Relaxed crystal structures

Al2Ge2O7 (P-1), relaxed in r2SCAN:
{"group": "P-1", "cell": {"a": 5.289, "b": 6.801, "c": 6.54, "alpha": 64.12, "beta": 103.36, "gamma": 108.65}, "sites": [["Ge", "2i", 0.2213, 0.0814, 0.1419], ["Ge", "2i", 0.2212, 0.5897, 0.1316], ["Al", "2i", 0.6925, 0.2377, 0.4113], ["Al", "2i", 0.6872, 0.7439, 0.3975], ["O", "2i", 0.1023, 0.8524, 0.0228], ["O", "2i", 0.5812, 0.7373, 0.1102], ["O", "2i", 0.8635, 0.418, 0.1584], ["O", "2i", 0.3372, 0.3019, 0.2748], ["O", "2i", 0.528, 0.9832, 0.3267], ["O", "2i", 0.0373, 0.8735, 0.3949], ["O", "2i", 0.2905, 0.5633, 0.4411]]}

Mn2Al2O7 (P-1), relaxed in r2SCAN:
{"group": "P-1", "cell": {"a": 5.28, "b": 6.767, "c": 6.525, "alpha": 64.19, "beta": 103.57, "gamma": 108.5}, "sites": [["Mn", "2i", 0.2191, 0.0782, 0.1412], ["Mn", "2i", 0.2215, 0.5847, 0.1336], ["Al", "2i", 0.6898, 0.2364, 0.4108], ["Al", "2i", 0.6854, 0.741, 0.3976], ["O", "2i", 0.1053, 0.8529, 0.0224], ["O", "2i", 0.5808, 0.7355, 0.1107], ["O", "2i", 0.8603, 0.4187, 0.1574], ["O", "2i", 0.335, 0.3008, 0.2784], ["O", "2i", 0.528, 0.9828, 0.3271], ["O", "2i", 0.0366, 0.8734, 0.3949], ["O", "2i", 0.2903, 0.5638, 0.4438]]}

Al2Si2O7 (P-1), relaxed in r2SCAN:
{"group": "P-1", "cell": {"a": 5.132, "b": 6.591, "c": 6.358, "alpha": 63.87, "beta": 104.61, "gamma": 109.16}, "sites": [["Si", "2i", 0.2204, 0.0819, 0.1389], ["Si", "2i", 0.2187, 0.5915, 0.1267], ["Al", "2i", 0.6937, 0.2422, 0.408], ["Al", "2i", 0.6867, 0.7484, 0.394], ["O", "2i", 0.0965, 0.8501, 0.0276], ["O", "2i", 0.5716, 0.7385, 0.0996], ["O", "2i", 0.8713, 0.4201, 0.1523], ["O", "2i", 0.331, 0.3051, 0.2624], ["O", "2i", 0.5189, 0.987, 0.3179], ["O", "2i", 0.0417, 0.8868, 0.3839], ["O", "2i", 0.2824, 0.5623, 0.4284]]}

Al2Mo2O7 (P-1), relaxed in r2SCAN:
{"group": "P-1", "cell": {"a": 5.444, "b": 7.156, "c": 6.718, "alpha": 65.71, "beta": 105.58, "gamma": 111.27}, "sites": [["Mo", "2i", 0.1947, 0.0656, 0.1223], ["Mo", "2i", 0.1998, 0.5625, 0.1194], ["Al", "2i", 0.6787, 0.2226, 0.431], ["Al", "2i", 0.6774, 0.7263, 0.4083], ["O", "2i", 0.1181, 0.8276, 0.0197], ["O", "2i", 0.5933, 0.739, 0.1136], ["O", "2i", 0.8266, 0.4093, 0.189], ["O", "2i", 0.3143, 0.2859, 0.2837], ["O", "2i", 0.5294, 0.9746, 0.3344], ["O", "2i", 0.0284, 0.8547, 0.392], ["O", "2i", 0.3061, 0.5688, 0.4442]]}

Al2V2O7 (P-1), relaxed in r2SCAN:
{"group": "P-1", "cell": {"a": 5.327, "b": 6.886, "c": 6.645, "alpha": 63.35, "beta": 102.54, "gamma": 108.37}, "sites": [["V", "2i", 0.2316, 0.0905, 0.1441], ["V", "2i", 0.213, 0.5993, 0.1253], ["Al", "2i", 0.6902, 0.2357, 0.4153], ["Al", "2i", 0.6825, 0.7338, 0.4055], ["O", "2i", 0.1086, 0.8455, 0.0308], ["O", "2i", 0.5981, 0.7458, 0.1127], ["O", "2i", 0.8589, 0.4147, 0.1615], ["O", "2i", 0.3409, 0.3044, 0.2814], ["O", "2i", 0.5368, 0.9856, 0.3305], ["O", "2i", 0.0341, 0.8734, 0.3896], ["O", "2i", 0.296, 0.5684, 0.448]]}

Al2V2O7 (P-1), no spin, relaxed in r2SCAN:
{"group": "P-1", "cell": {"a": 5.309, "b": 6.867, "c": 6.633, "alpha": 64.05, "beta": 104.93, "gamma": 109.78}, "sites": [["V", "2i", 0.1994, 0.0705, 0.1192], ["V", "2i", 0.2019, 0.5551, 0.1231], ["Al", "2i", 0.6832, 0.2241, 0.4286], ["Al", "2i", 0.6742, 0.7328, 0.3957], ["O", "2i", 0.1154, 0.833, 0.0312], ["O", "2i", 0.5881, 0.7413, 0.1013], ["O", "2i", 0.8446, 0.4082, 0.1766], ["O", "2i", 0.3297, 0.3038, 0.273], ["O", "2i", 0.5311, 0.9785, 0.3317], ["O", "2i", 0.0302, 0.8749, 0.3828], ["O", "2i", 0.296, 0.5661, 0.4436]]}

Al2Ge2O7 (P2/m), relaxed in r2SCAN:
{"group": "P2/m", "cell": {"a": 9.944, "b": 2.887, "c": 14.74, "beta": 90.39}, "sites": [["Ge", "1a", 0, 0, 0], ["Ge", "1g", 0.5, 0, 0.5], ["Ge", "2n", 0.6988, 0.5, 0.0612], ["Ge", "2m", 0.0979, 0, 0.3699], ["Ge", "2n", 0.8001, 0.5, 0.4323], ["Al", "2m", 0.4171, 0, 0.1293], ["Al", "2n", 0.3815, 0.5, 0.3069], ["Al", "2n", 0.1273, 0.5, 0.1761], ["Al", "2m", 0.6723, 0, 0.2562], ["O", "2m", 0.0695, 0, 0.1221], ["O", "2n", 0.8868, 0.5, 0.0288], ["O", "2n", 0.5251, 0.5, 0.1019], ["O", "2m", 0.3267, 0, 0.0184], ["O", "2m", 0.7378, 0, 0.1446], ["O", "2n", 0.3064, 0.5, 0.1785], ["O", "2m", 0.4926, 0, 0.2571], ["O", "2n", 0.7291, 0.5, 0.3102], ["O", "2m", 0.9123, 0, 0.4005], ["O", "2m", 0.2726, 0, 0.3321], ["O", "2n", 0.4651, 0.5, 0.4206], ["O", "2n", 0.061, 0.5, 0.2873], ["O", "2m", 0.6855, 0, 0.46], ["O", "2n", 0.1268, 0.5, 0.4495]]}

Mn2Al2O7 (P2/m), relaxed in r2SCAN:
{"group": "P2/m", "cell": {"a": 9.95, "b": 2.886, "c": 14.671, "beta": 90.22}, "sites": [["Mn", "1a", 0, 0, 0], ["Mn", "1g", 0.5, 0, 0.5], ["Mn", "2n", 0.7003, 0.5, 0.0629], ["Mn", "2m", 0.0963, 0, 0.3696], ["Mn", "2n", 0.7983, 0.5, 0.4342], ["Al", "2m", 0.4177, 0, 0.1287], ["Al", "2n", 0.3808, 0.5, 0.3069], ["Al", "2n", 0.1272, 0.5, 0.1751], ["Al", "2m", 0.671, 0, 0.2582], ["O", "2m", 0.0684, 0, 0.1225], ["O", "2n", 0.8868, 0.5, 0.0279], ["O", "2n", 0.5257, 0.5, 0.1018], ["O", "2m", 0.3283, 0, 0.0172], ["O", "2m", 0.7361, 0, 0.1459], ["O", "2n", 0.3064, 0.5, 0.1778], ["O", "2m", 0.4909, 0, 0.2568], ["O", "2n", 0.7272, 0.5, 0.3113], ["O", "2m", 0.9098, 0, 0.4029], ["O", "2m", 0.2713, 0, 0.332], ["O", "2n", 0.466, 0.5, 0.4196], ["O", "2n", 0.0611, 0.5, 0.2873], ["O", "2m", 0.6834, 0, 0.4626], ["O", "2n", 0.1279, 0.5, 0.4486]]}
